Relaxed point defects in Ga3Ir4Ge4 (R-3m)

Each is one defect in a periodic cell, named by the atoms that it adds and removes. Nearby atoms may have rearranged, and its site needn't be the most stable one. Unless it was free, the lattice is the bulk crystal's, which may come from another functional.

One interstitial H atom (Ga9Ge12HIr12), relaxed in r2SCAN with the lattice free:
34
Lattice="-12.2971 -2.3838 11.0813 18.7098 6.1207 -10.7711 -25.0442 -2.5214 10.5858" pbc="T T T"
Ge 6.498 3.899 -4.594
Ga 4.269 2.436 -1.62
Ir 2.158 1.285 -0.733
Ga -2.065 3.636 -0.044
Ir -4.148 2.359 0.65
Ir 0.016 2.435 0.884
Ga -6.372 1.105 1.561
Ga -2.138 1.181 1.721
Ge -8.622 2.28 3.011
Ge -4.367 2.311 3.144
Ge -0.131 2.357 3.34
Ir -10.815 0.998 3.924
Ir -6.567 1.042 4.089
Ir -2.316 1.092 4.272
Ge -8.672 -0.181 4.517
Ge -4.421 -0.139 4.691
Ge -14.284 1.422 6.16
Ge -10.04 1.46 6.326
Ir -16.406 0.197 6.602
Ir -12.146 0.239 6.753
Ir -7.897 0.273 6.92
Ge -18.556 -1.08 7.539
Ge -14.351 -1.017 7.599
Ge -10.073 -1.005 7.867
Ga -16.519 0.079 9.152
H -13.035 -1.919 9.349
Ga -12.178 0.189 9.3
Ir -18.647 -1.217 10.025
Ir -14.269 -1.224 10.058
Ga -24.994 -2.541 10.82
Ga -16.511 -2.419 10.89
Ir -20.769 -0.018 11.637
Ga -22.9 -1.3 12.478
Ge -25.211 -2.616 15.431
